Relaxed structures from a DFT study of the etch step *RuCl + *Cl → RuCl2(g) (the Ru is an adatom, and takes Cl from the terrace) on Ru(0001) with 4.0 Cl per nm² on its terrace

They can include metastable forms and reference structures, such as a clean host or a free molecule. Learned potentials proposed many of the starting structures, and made any amorphous part.

A slab (Cl5Ru65), relaxed in r2SCAN+rVV10 with the first 32 atoms held:
70
Lattice="10.788 0 0 -5.394 9.3427 0 0 0 22.5" pbc="T T F"
Ru 0 1.557 6
Ru 2.697 1.557 6
Ru 5.394 1.557 6
Ru 8.091 1.557 6
Ru -1.348 3.893 6
Ru 1.349 3.893 6
Ru 4.046 3.893 6
Ru 6.743 3.893 6
Ru -2.697 6.229 6
Ru 0 6.229 6
Ru 2.697 6.229 6
Ru 5.394 6.229 6
Ru -4.045 8.564 6
Ru -1.348 8.564 6
Ru 1.349 8.564 6
Ru 4.046 8.564 6
Ru 1.349 0.779 8.126
Ru 4.045 0.779 8.126
Ru 6.743 0.779 8.126
Ru 9.44 0.779 8.126
Ru 0 3.114 8.126
Ru 2.697 3.114 8.126
Ru 5.394 3.114 8.126
Ru 8.091 3.114 8.126
Ru -1.348 5.45 8.126
Ru 1.349 5.45 8.126
Ru 4.046 5.45 8.126
Ru 6.743 5.45 8.126
Ru -2.697 7.786 8.126
Ru 0 7.786 8.126
Ru 2.697 7.786 8.126
Ru 5.394 7.786 8.126
Ru 0.002 1.561 10.249
Ru 2.695 1.571 10.24
Ru -1.353 3.898 10.25
Ru -0.009 6.234 10.233
Ru -4.049 8.564 10.247
Ru 4.045 8.567 10.244
Ru 5.404 1.567 10.254
Ru 8.078 1.555 10.25
Ru 1.354 3.898 10.25
Ru 4.041 3.888 10.287
Ru 6.73 3.905 10.253
Ru -2.703 6.222 10.261
Ru 2.693 6.224 10.257
Ru 5.397 6.224 10.262
Ru -1.343 8.558 10.256
Ru 1.341 8.577 10.253
Ru 1.379 0.777 12.302
Ru 4.048 0.76 12.312
Ru 6.729 0.781 12.299
Ru 9.424 0.809 12.292
Ru 0.005 3.089 12.3
Ru 8.077 3.104 12.317
Ru 6.761 5.439 12.305
Ru -1.346 5.472 12.306
Ru 1.306 5.456 12.306
Ru -2.725 7.799 12.291
Ru 0.018 7.775 12.306
Ru 2.717 7.804 12.29
Ru 5.377 7.774 12.293
Ru 5.511 3.038 12.359
Ru 2.6 3.064 12.351
Ru 4.045 5.544 12.375
Ru 4.046 3.714 14.047
Cl -1.331 2.326 14.238
Cl -2.742 9.284 14.244
Cl -0.025 6.246 14.253
Cl 4.047 7.208 14.269
Cl 3.995 3.452 16.251

A slab (Cl5Ru65), relaxed in r2SCAN+rVV10 with the first 32 atoms held:
70
Lattice="10.788 0 0 -5.394 9.3427 0 0 0 22.5" pbc="T T F"
Ru 0 1.557 6
Ru 2.697 1.557 6
Ru 5.394 1.557 6
Ru 8.091 1.557 6
Ru -1.348 3.893 6
Ru 1.349 3.893 6
Ru 4.046 3.893 6
Ru 6.743 3.893 6
Ru -2.697 6.229 6
Ru 0 6.229 6
Ru 2.697 6.229 6
Ru 5.394 6.229 6
Ru -4.045 8.564 6
Ru -1.348 8.564 6
Ru 1.349 8.564 6
Ru 4.046 8.564 6
Ru 1.349 0.779 8.126
Ru 4.045 0.779 8.126
Ru 6.743 0.779 8.126
Ru 9.44 0.779 8.126
Ru 0 3.114 8.126
Ru 2.697 3.114 8.126
Ru 5.394 3.114 8.126
Ru 8.091 3.114 8.126
Ru -1.348 5.45 8.126
Ru 1.349 5.45 8.126
Ru 4.046 5.45 8.126
Ru 6.743 5.45 8.126
Ru -2.697 7.786 8.126
Ru 0 7.786 8.126
Ru 2.697 7.786 8.126
Ru 5.394 7.786 8.126
Ru 0.007 1.561 10.249
Ru 5.39 1.566 10.249
Ru -1.356 3.892 10.232
Ru 1.365 3.889 10.247
Ru 2.695 6.232 10.247
Ru -4.039 8.572 10.245
Ru 1.35 8.562 10.247
Ru 2.698 1.565 10.263
Ru 8.075 1.568 10.266
Ru 4.042 3.89 10.263
Ru 6.734 3.888 10.255
Ru -2.688 6.238 10.253
Ru -0.008 6.231 10.259
Ru 5.392 6.22 10.254
Ru -1.353 8.561 10.251
Ru 4.032 8.561 10.25
Ru 1.321 0.796 12.319
Ru 4.053 0.759 12.307
Ru 6.711 0.776 12.315
Ru 9.445 0.762 12.279
Ru 0.015 3.131 12.302
Ru 8.085 3.12 12.321
Ru -1.34 5.417 12.294
Ru 1.375 5.462 12.289
Ru 6.762 5.481 12.31
Ru 2.694 7.741 12.293
Ru -2.709 7.754 12.308
Ru 0.019 7.8 12.301
Ru 5.349 7.796 12.293
Ru 2.582 3.057 12.362
Ru 5.483 3.074 12.359
Ru 4.023 5.572 12.354
Ru 4.043 3.898 14.032
Cl -0.056 0.11 14.248
Cl -1.307 3.803 14.245
Cl 0.018 9.292 14.247
Cl -3.39 6.675 14.353
Cl 4.085 3.887 16.246

A slab (Cl5Ru65), relaxed in r2SCAN+rVV10 with the first 32 atoms held:
70
Lattice="10.788 0 0 -5.394 9.3427 0 0 0 22.5" pbc="T T F"
Ru 0 1.557 6
Ru 2.697 1.557 6
Ru 5.394 1.557 6
Ru 8.091 1.557 6
Ru -1.348 3.893 6
Ru 1.349 3.893 6
Ru 4.046 3.893 6
Ru 6.743 3.893 6
Ru -2.697 6.229 6
Ru 0 6.229 6
Ru 2.697 6.229 6
Ru 5.394 6.229 6
Ru -4.045 8.564 6
Ru -1.348 8.564 6
Ru 1.349 8.564 6
Ru 4.046 8.564 6
Ru 1.349 0.779 8.126
Ru 4.045 0.779 8.126
Ru 6.743 0.779 8.126
Ru 9.44 0.779 8.126
Ru 0 3.114 8.126
Ru 2.697 3.114 8.126
Ru 5.394 3.114 8.126
Ru 8.091 3.114 8.126
Ru -1.348 5.45 8.126
Ru 1.349 5.45 8.126
Ru 4.046 5.45 8.126
Ru 6.743 5.45 8.126
Ru -2.697 7.786 8.126
Ru 0 7.786 8.126
Ru 2.697 7.786 8.126
Ru 5.394 7.786 8.126
Ru -0.006 1.547 10.245
Ru 5.393 1.568 10.25
Ru 4.047 3.891 10.249
Ru -2.694 6.225 10.243
Ru 5.386 6.229 10.246
Ru 1.358 8.555 10.245
Ru 2.688 1.556 10.251
Ru 8.094 1.557 10.252
Ru -1.359 3.906 10.256
Ru 1.36 3.904 10.26
Ru 6.727 3.889 10.26
Ru -0.004 6.221 10.252
Ru 2.689 6.238 10.261
Ru -4.045 8.574 10.253
Ru -1.354 8.568 10.251
Ru 4.038 8.561 10.259
Ru 1.367 0.805 12.306
Ru 4.064 0.786 12.289
Ru 6.729 0.754 12.303
Ru 9.41 0.787 12.316
Ru -0.035 3.143 12.292
Ru 2.701 3.083 12.329
Ru 5.389 3.147 12.3
Ru 8.088 3.11 12.302
Ru 4.135 5.379 12.349
Ru -1.321 5.461 12.297
Ru 6.723 5.461 12.315
Ru -2.715 7.755 12.291
Ru -0.012 7.788 12.308
Ru 5.412 7.788 12.303
Ru 1.229 5.401 12.358
Ru 2.706 7.885 12.365
Ru 2.717 6.217 14.032
Cl 5.432 0.002 14.248
Cl 9.365 2.327 14.244
Cl -3.977 7.019 14.245
Cl 2.126 1.838 14.355
Cl 2.787 6.226 16.247

A slab (Cl5Ru65, net moment 0.7 μB), relaxed in r2SCAN+rVV10 with the first 32 atoms held:
70
Lattice="10.788 0 0 -5.394 9.3427 0 0 0 22.5" pbc="T T F"
Ru 0 1.557 6
Ru 2.697 1.557 6
Ru 5.394 1.557 6
Ru 8.091 1.557 6
Ru -1.348 3.893 6
Ru 1.349 3.893 6
Ru 4.046 3.893 6
Ru 6.743 3.893 6
Ru -2.697 6.229 6
Ru 0 6.229 6
Ru 2.697 6.229 6
Ru 5.394 6.229 6
Ru -4.045 8.564 6
Ru -1.348 8.564 6
Ru 1.349 8.564 6
Ru 4.046 8.564 6
Ru 1.349 0.779 8.126
Ru 4.045 0.779 8.126
Ru 6.743 0.779 8.126
Ru 9.44 0.779 8.126
Ru 0 3.114 8.126
Ru 2.697 3.114 8.126
Ru 5.394 3.114 8.126
Ru 8.091 3.114 8.126
Ru -1.348 5.45 8.126
Ru 1.349 5.45 8.126
Ru 4.046 5.45 8.126
Ru 6.743 5.45 8.126
Ru -2.697 7.786 8.126
Ru 0 7.786 8.126
Ru 2.697 7.786 8.126
Ru 5.394 7.786 8.126
Ru 0.001 1.561 10.25
Ru 2.695 1.57 10.241
Ru -0.009 6.234 10.233
Ru -4.049 8.564 10.247
Ru 4.045 8.568 10.244
Ru 5.404 1.566 10.255
Ru 8.078 1.556 10.25
Ru -1.354 3.898 10.25
Ru 1.354 3.898 10.25
Ru 4.041 3.888 10.286
Ru 6.73 3.905 10.253
Ru -2.703 6.222 10.262
Ru 2.693 6.224 10.257
Ru 5.396 6.223 10.262
Ru -1.344 8.558 10.256
Ru 1.341 8.576 10.253
Ru 1.379 0.778 12.302
Ru 4.046 0.761 12.313
Ru 6.729 0.781 12.299
Ru 9.423 0.809 12.292
Ru 0.005 3.089 12.3
Ru 2.6 3.065 12.35
Ru 8.077 3.103 12.317
Ru 6.76 5.439 12.305
Ru -1.346 5.472 12.306
Ru 1.306 5.456 12.307
Ru -2.724 7.8 12.291
Ru 0.018 7.775 12.306
Ru 2.717 7.803 12.289
Ru 5.377 7.773 12.293
Ru 5.511 3.04 12.357
Ru 4.045 5.542 12.375
Ru 4.047 3.711 14.052
Cl -1.331 2.326 14.238
Cl -2.741 9.285 14.244
Cl -0.027 6.245 14.252
Cl 4.045 7.202 14.268
Cl 3.999 3.456 16.258

A slab (Cl3Ru64), relaxed in r2SCAN+rVV10 with the first 32 atoms held:
67
Lattice="10.788 0 0 -5.394 9.3427 0 0 0 22.5" pbc="T T F"
Ru 0 1.557 6
Ru 2.697 1.557 6
Ru 5.394 1.557 6
Ru 8.091 1.557 6
Ru -1.348 3.893 6
Ru 1.349 3.893 6
Ru 4.046 3.893 6
Ru 6.743 3.893 6
Ru -2.697 6.229 6
Ru 0 6.229 6
Ru 2.697 6.229 6
Ru 5.394 6.229 6
Ru -4.045 8.564 6
Ru -1.348 8.564 6
Ru 1.349 8.564 6
Ru 4.046 8.564 6
Ru 1.349 0.779 8.126
Ru 4.045 0.779 8.126
Ru 6.743 0.779 8.126
Ru 9.44 0.779 8.126
Ru 0 3.114 8.126
Ru 2.697 3.114 8.126
Ru 5.394 3.114 8.126
Ru 8.091 3.114 8.126
Ru -1.348 5.45 8.126
Ru 1.349 5.45 8.126
Ru 4.046 5.45 8.126
Ru 6.743 5.45 8.126
Ru -2.697 7.786 8.126
Ru 0 7.786 8.126
Ru 2.697 7.786 8.126
Ru 5.394 7.786 8.126
Ru 8.089 1.555 10.234
Ru 2.691 6.227 10.246
Ru -0.004 1.558 10.259
Ru 2.692 1.569 10.256
Ru 5.397 1.56 10.264
Ru -1.351 3.902 10.26
Ru 1.35 3.894 10.256
Ru 4.043 3.887 10.258
Ru 6.737 3.904 10.26
Ru -2.702 6.226 10.253
Ru -0.003 6.235 10.257
Ru 5.401 6.227 10.252
Ru -4.042 8.567 10.252
Ru -1.347 8.557 10.253
Ru 1.331 8.567 10.263
Ru 4.049 8.574 10.25
Ru 1.364 0.793 12.309
Ru 4.03 0.785 12.31
Ru 6.75 0.789 12.314
Ru 9.422 0.807 12.307
Ru 0.025 3.149 12.288
Ru 2.687 3.142 12.296
Ru 5.373 3.14 12.288
Ru 8.082 3.125 12.327
Ru 1.311 5.436 12.298
Ru 6.761 5.433 12.295
Ru -1.34 5.454 12.296
Ru 4.046 5.45 12.318
Ru -2.69 7.786 12.318
Ru 0.005 7.755 12.299
Ru 2.69 7.76 12.296
Ru 5.372 7.768 12.298
Cl 8.094 1.557 14.246
Cl 4.054 7.023 14.238
Cl -2.702 9.341 14.237

A slab (Cl3Ru64), relaxed in r2SCAN+rVV10 with the first 32 atoms held:
67
Lattice="10.788 0 0 -5.394 9.3427 0 0 0 22.5" pbc="T T F"
Ru 0 1.557 6
Ru 2.697 1.557 6
Ru 5.394 1.557 6
Ru 8.091 1.557 6
Ru -1.348 3.893 6
Ru 1.349 3.893 6
Ru 4.046 3.893 6
Ru 6.743 3.893 6
Ru -2.697 6.229 6
Ru 0 6.229 6
Ru 2.697 6.229 6
Ru 5.394 6.229 6
Ru -4.045 8.564 6
Ru -1.348 8.564 6
Ru 1.349 8.564 6
Ru 4.046 8.564 6
Ru 1.349 0.779 8.126
Ru 4.045 0.779 8.126
Ru 6.743 0.779 8.126
Ru 9.44 0.779 8.126
Ru 0 3.114 8.126
Ru 2.697 3.114 8.126
Ru 5.394 3.114 8.126
Ru 8.091 3.114 8.126
Ru -1.348 5.45 8.126
Ru 1.349 5.45 8.126
Ru 4.046 5.45 8.126
Ru 6.743 5.45 8.126
Ru -2.697 7.786 8.126
Ru 0 7.786 8.126
Ru 2.697 7.786 8.126
Ru 5.394 7.786 8.126
Ru -0.004 1.561 10.228
Ru 5.391 6.226 10.232
Ru 5.386 1.549 10.252
Ru 2.699 1.556 10.257
Ru 8.09 1.551 10.253
Ru -1.341 3.903 10.264
Ru 1.342 3.894 10.258
Ru 4.029 3.896 10.267
Ru 6.744 3.903 10.253
Ru -2.692 6.224 10.256
Ru -0.005 6.231 10.26
Ru 2.69 6.226 10.262
Ru -4.044 8.57 10.259
Ru -1.348 8.566 10.252
Ru 1.347 8.557 10.257
Ru 4.034 8.567 10.256
Ru 1.353 0.79 12.32
Ru 4.017 0.757 12.295
Ru 6.732 0.779 12.315
Ru 9.453 0.773 12.305
Ru 0.005 3.116 12.325
Ru 2.7 3.124 12.293
Ru 5.386 3.081 12.296
Ru 8.064 3.124 12.295
Ru -1.338 5.477 12.299
Ru 1.338 5.46 12.298
Ru 4.03 5.453 12.323
Ru 6.739 5.476 12.311
Ru -2.658 7.796 12.287
Ru -0.01 7.772 12.304
Ru 2.658 7.786 12.289
Ru 5.385 7.757 12.296
Cl -0.023 1.539 14.243
Cl 6.744 2.341 14.239
Cl 5.392 6.227 14.245

A slab (Cl3Ru64), relaxed in r2SCAN+rVV10 with the first 32 atoms held:
67
Lattice="10.788 0 0 -5.394 9.3427 0 0 0 22.5" pbc="T T F"
Ru 0 1.557 6
Ru 2.697 1.557 6
Ru 5.394 1.557 6
Ru 8.091 1.557 6
Ru -1.348 3.893 6
Ru 1.349 3.893 6
Ru 4.046 3.893 6
Ru 6.743 3.893 6
Ru -2.697 6.229 6
Ru 0 6.229 6
Ru 2.697 6.229 6
Ru 5.394 6.229 6
Ru -4.045 8.564 6
Ru -1.348 8.564 6
Ru 1.349 8.564 6
Ru 4.046 8.564 6
Ru 1.349 0.779 8.126
Ru 4.045 0.779 8.126
Ru 6.743 0.779 8.126
Ru 9.44 0.779 8.126
Ru 0 3.114 8.126
Ru 2.697 3.114 8.126
Ru 5.394 3.114 8.126
Ru 8.091 3.114 8.126
Ru -1.348 5.45 8.126
Ru 1.349 5.45 8.126
Ru 4.046 5.45 8.126
Ru 6.743 5.45 8.126
Ru -2.697 7.786 8.126
Ru 0 7.786 8.126
Ru 2.697 7.786 8.126
Ru 5.394 7.786 8.126
Ru -0.002 1.56 10.253
Ru 2.687 1.558 10.253
Ru 5.402 1.557 10.253
Ru 8.087 1.55 10.255
Ru -1.347 3.888 10.253
Ru 1.339 3.9 10.256
Ru 4.043 3.892 10.252
Ru 6.742 3.895 10.253
Ru -2.704 6.24 10.252
Ru 0.009 6.236 10.259
Ru 2.688 6.222 10.253
Ru 5.389 6.232 10.253
Ru -4.04 8.568 10.255
Ru -1.351 8.554 10.259
Ru 1.335 8.572 10.26
Ru 4.047 8.572 10.253
Ru 1.32 0.775 12.296
Ru 4.042 0.776 12.316
Ru 6.76 0.762 12.296
Ru 9.443 0.806 12.296
Ru 0.017 3.097 12.297
Ru 2.684 3.107 12.315
Ru 5.376 3.091 12.299
Ru 8.099 3.112 12.315
Ru 1.32 5.443 12.296
Ru -1.348 5.455 12.317
Ru 4.028 5.477 12.3
Ru 6.769 5.451 12.3
Ru -2.694 7.813 12.295
Ru -0.003 7.788 12.294
Ru 2.69 7.79 12.316
Ru 5.388 7.799 12.314
Cl 4.061 2.348 14.236
Cl 8.069 4.678 14.236
Cl 4.054 6.986 14.237

A slab (Cl5Ru65), relaxed in r2SCAN+rVV10 with the first 32 atoms held:
70
Lattice="10.788 0 0 -5.394 9.3427 0 0 0 22.5" pbc="T T F"
Ru 0 1.557 6
Ru 2.697 1.557 6
Ru 5.394 1.557 6
Ru 8.091 1.557 6
Ru -1.348 3.893 6
Ru 1.349 3.893 6
Ru 4.046 3.893 6
Ru 6.743 3.893 6
Ru -2.697 6.229 6
Ru 0 6.229 6
Ru 2.697 6.229 6
Ru 5.394 6.229 6
Ru -4.045 8.564 6
Ru -1.348 8.564 6
Ru 1.349 8.564 6
Ru 4.046 8.564 6
Ru 1.349 0.779 8.126
Ru 4.045 0.779 8.126
Ru 6.743 0.779 8.126
Ru 9.44 0.779 8.126
Ru 0 3.114 8.126
Ru 2.697 3.114 8.126
Ru 5.394 3.114 8.126
Ru 8.091 3.114 8.126
Ru -1.348 5.45 8.126
Ru 1.349 5.45 8.126
Ru 4.046 5.45 8.126
Ru 6.743 5.45 8.126
Ru -2.697 7.786 8.126
Ru 0 7.786 8.126
Ru 2.697 7.786 8.126
Ru 5.394 7.786 8.126
Ru 2.687 1.553 10.237
Ru -2.693 6.233 10.233
Ru 5.4 6.235 10.231
Ru -4.055 8.581 10.243
Ru -1.357 8.563 10.249
Ru 1.35 8.567 10.245
Ru 0.003 1.555 10.256
Ru 5.387 1.58 10.264
Ru 8.086 1.559 10.251
Ru -1.35 3.902 10.252
Ru 1.362 3.898 10.277
Ru 4.037 3.891 10.256
Ru 6.72 3.892 10.277
Ru -0.002 6.221 10.269
Ru 2.694 6.23 10.269
Ru 4.04 8.562 10.256
Ru 1.37 0.8 12.292
Ru 4.04 0.758 12.3
Ru 6.717 0.763 12.298
Ru 9.445 0.779 12.311
Ru -0.017 3.087 12.307
Ru 8.097 3.096 12.284
Ru -1.38 5.481 12.295
Ru 6.764 5.484 12.293
Ru 4.071 5.616 12.337
Ru -2.735 7.787 12.303
Ru 0.008 7.812 12.276
Ru 2.728 7.803 12.296
Ru 5.354 7.784 12.28
Ru 2.594 3.007 12.357
Ru 5.413 3.118 12.385
Ru 1.339 5.47 12.371
Ru 3.438 4.266 14.141
Cl 9.414 2.347 14.244
Cl 0.005 9.284 14.234
Cl -2.678 6.248 14.253
Cl 5.422 3.32 14.803
Cl 1.518 5.383 14.811

A slab (Cl5Ru65), relaxed in r2SCAN+rVV10 with the first 32 atoms held:
70
Lattice="10.788 0 0 -5.394 9.3427 0 0 0 22.5" pbc="T T F"
Ru 0 1.557 6
Ru 2.697 1.557 6
Ru 5.394 1.557 6
Ru 8.091 1.557 6
Ru -1.348 3.893 6
Ru 1.349 3.893 6
Ru 4.046 3.893 6
Ru 6.743 3.893 6
Ru -2.697 6.229 6
Ru 0 6.229 6
Ru 2.697 6.229 6
Ru 5.394 6.229 6
Ru -4.045 8.564 6
Ru -1.348 8.564 6
Ru 1.349 8.564 6
Ru 4.046 8.564 6
Ru 1.349 0.779 8.126
Ru 4.045 0.779 8.126
Ru 6.743 0.779 8.126
Ru 9.44 0.779 8.126
Ru 0 3.114 8.126
Ru 2.697 3.114 8.126
Ru 5.394 3.114 8.126
Ru 8.091 3.114 8.126
Ru -1.348 5.45 8.126
Ru 1.349 5.45 8.126
Ru 4.046 5.45 8.126
Ru 6.743 5.45 8.126
Ru -2.697 7.786 8.126
Ru 0 7.786 8.126
Ru 2.697 7.786 8.126
Ru 5.394 7.786 8.126
Ru -0.002 1.564 10.232
Ru 5.397 1.567 10.247
Ru -1.342 3.896 10.242
Ru 4.048 3.885 10.228
Ru 6.732 3.894 10.249
Ru -1.354 8.566 10.232
Ru 1.339 8.572 10.237
Ru 8.086 1.548 10.261
Ru 2.698 1.553 10.26
Ru 1.35 3.913 10.263
Ru -2.703 6.239 10.25
Ru 0.02 6.232 10.278
Ru 2.702 6.234 10.262
Ru 5.381 6.23 10.273
Ru -4.046 8.562 10.271
Ru 4.037 8.565 10.274
Ru 1.317 0.806 12.294
Ru 4.065 0.793 12.315
Ru 6.763 0.771 12.291
Ru 9.439 0.8 12.328
Ru 0.014 3.106 12.286
Ru 2.728 3.112 12.273
Ru 5.354 3.132 12.29
Ru 8.064 3.128 12.289
Ru 4.144 5.333 12.346
Ru -1.363 5.432 12.28
Ru 6.752 5.416 12.306
Ru -2.672 7.817 12.295
Ru -0.025 7.822 12.301
Ru 1.322 5.432 12.379
Ru 5.406 7.783 12.366
Ru 2.66 7.951 12.35
Ru 3.282 6.567 14.134
Cl 0.009 1.638 14.245
Cl -2.672 4.67 14.241
Cl -1.379 8.572 14.253
Cl 1.361 5.484 14.797
Cl 5.254 7.567 14.814

A slab (Cl5Ru65), relaxed in r2SCAN+rVV10 with the first 32 atoms held:
70
Lattice="10.788 0 0 -5.394 9.3427 0 0 0 22.5" pbc="T T F"
Ru 0 1.557 6
Ru 2.697 1.557 6
Ru 5.394 1.557 6
Ru 8.091 1.557 6
Ru -1.348 3.893 6
Ru 1.349 3.893 6
Ru 4.046 3.893 6
Ru 6.743 3.893 6
Ru -2.697 6.229 6
Ru 0 6.229 6
Ru 2.697 6.229 6
Ru 5.394 6.229 6
Ru -4.045 8.564 6
Ru -1.348 8.564 6
Ru 1.349 8.564 6
Ru 4.046 8.564 6
Ru 1.349 0.779 8.126
Ru 4.045 0.779 8.126
Ru 6.743 0.779 8.126
Ru 9.44 0.779 8.126
Ru 0 3.114 8.126
Ru 2.697 3.114 8.126
Ru 5.394 3.114 8.126
Ru 8.091 3.114 8.126
Ru -1.348 5.45 8.126
Ru 1.349 5.45 8.126
Ru 4.046 5.45 8.126
Ru 6.743 5.45 8.126
Ru -2.697 7.786 8.126
Ru 0 7.786 8.126
Ru 2.697 7.786 8.126
Ru 5.394 7.786 8.126
Ru 8.075 1.558 10.248
Ru -1.349 3.892 10.247
Ru 1.343 3.901 10.235
Ru 6.735 3.898 10.243
Ru -2.696 6.23 10.234
Ru 1.35 8.56 10.234
Ru 0.008 1.557 10.255
Ru 2.688 1.569 10.264
Ru 5.393 1.568 10.269
Ru 4.042 3.879 10.261
Ru -0.005 6.225 10.258
Ru 2.707 6.221 10.272
Ru 5.384 6.22 10.268
Ru -4.05 8.566 10.256
Ru -1.358 8.563 10.272
Ru 4.052 8.55 10.255
Ru 1.336 0.764 12.296
Ru 6.737 0.755 12.318
Ru 9.461 0.792 12.29
Ru 0.019 3.097 12.318
Ru 8.07 3.081 12.3
Ru 1.327 5.431 12.276
Ru -1.355 5.46 12.301
Ru 6.771 5.465 12.297
Ru -2.717 7.761 12.308
Ru 0.032 7.786 12.292
Ru 2.693 7.784 12.299
Ru 5.383 7.793 12.285
Ru 4.014 0.775 12.361
Ru 2.531 3.066 12.352
Ru 5.543 3.058 12.355
Ru 4.044 5.494 12.382
Ru 4.039 3.233 14.128
Cl 9.43 2.323 14.245
Cl 1.385 8.523 14.243
Cl -2.671 6.215 14.256
Cl 3.879 1.024 14.819
Cl 4.034 5.433 14.804
